Relaxed surfaces of Mo3Rh4 (Cmcm)

Miller indices refer to the conventional cell with roughly a = 2.7 Å, b = 33.5 Å, c = 4.4 Å. A slab's termination, or an adsorbate's site, needn't be the most stable one. Unless it was free, the lattice is the bulk crystal's, which may come from another functional.

A (010) slab (6 Mo and 8 Rh atoms), relaxed in RPBE:
14
Lattice="2.7693 0 0 0 4.4342 0 0 0 29.8027" pbc="T T F"
Rh 0 3.326 7.35
Mo 1.385 1.109 8.087
Mo 1.385 3.326 9.704
Rh 0 1.109 10.452
Rh 0 3.326 12.095
Mo 1.385 1.109 12.935
Rh 1.385 3.326 14.526
Rh 0 1.109 15.277
Mo 0 3.326 16.868
Rh 1.385 1.109 17.708
Rh 1.385 3.326 19.351
Mo 0 1.109 20.098
Mo 0 3.326 21.715
Rh 1.385 1.109 22.453

A (010) slab with CO added as an adsorbate (1 C, 12 Mo, 1 O and 16 Rh atoms), relaxed in RPBE with the first 20 atoms held:
30
Lattice="2.7693 4.4342 0 -2.7693 4.4342 0 0 0 29.8027" pbc="T T F"
Rh 0 3.326 6.1
Rh 0 7.76 6.1
Mo -1.385 5.543 6.837
Mo 1.385 5.543 6.837
Mo -1.385 3.326 8.454
Mo 1.385 3.326 8.454
Rh 0 1.109 9.202
Rh 0 5.543 9.202
Rh 0 3.326 10.845
Rh 0 7.76 10.845
Mo -1.385 5.543 11.685
Mo 1.385 5.543 11.685
Rh -1.385 3.326 13.276
Rh 1.385 3.326 13.276
Rh 0 1.109 14.027
Rh 0 5.543 14.027
Mo 0 3.326 15.618
Mo 0 7.76 15.618
Rh -1.385 5.543 16.458
Rh 1.385 5.543 16.458
Rh -1.387 3.321 18.112
Rh 1.382 3.332 18.113
Mo 0.022 1.109 18.854
Mo -0.028 5.544 18.855
Mo -0.001 3.327 20.471
Mo -0.001 7.764 20.471
Rh 1.381 5.545 21.193
Rh -1.388 5.545 21.343
C -1.382 5.542 23.247
O -1.377 5.541 24.406

A (010) slab with CO added as an adsorbate (1 C, 12 Mo, 1 O and 16 Rh atoms), relaxed in RPBE with the first 20 atoms held:
30
Lattice="2.7693 4.4342 0 -2.7693 4.4342 0 0 0 29.8027" pbc="T T F"
Rh 0 3.326 6.1
Rh 0 7.76 6.1
Mo -1.385 5.543 6.837
Mo 1.385 5.543 6.837
Mo -1.385 3.326 8.454
Mo 1.385 3.326 8.454
Rh 0 1.109 9.202
Rh 0 5.543 9.202
Rh 0 3.326 10.845
Rh 0 7.76 10.845
Mo -1.385 5.543 11.685
Mo 1.385 5.543 11.685
Rh -1.385 3.326 13.276
Rh 1.385 3.326 13.276
Rh 0 1.109 14.027
Rh 0 5.543 14.027
Mo 0 3.326 15.618
Mo 0 7.76 15.618
Rh -1.385 5.543 16.458
Rh 1.385 5.543 16.458
Rh -1.385 3.325 18.105
Rh 1.384 3.325 18.105
Mo 0 5.541 18.76
Mo 0 1.107 18.907
Mo -0.001 3.444 20.478
Mo -0.002 7.636 20.479
Rh -1.432 5.54 21.271
Rh 1.431 5.54 21.271
C 0.002 1.102 22.844
O 0 1.098 24.018
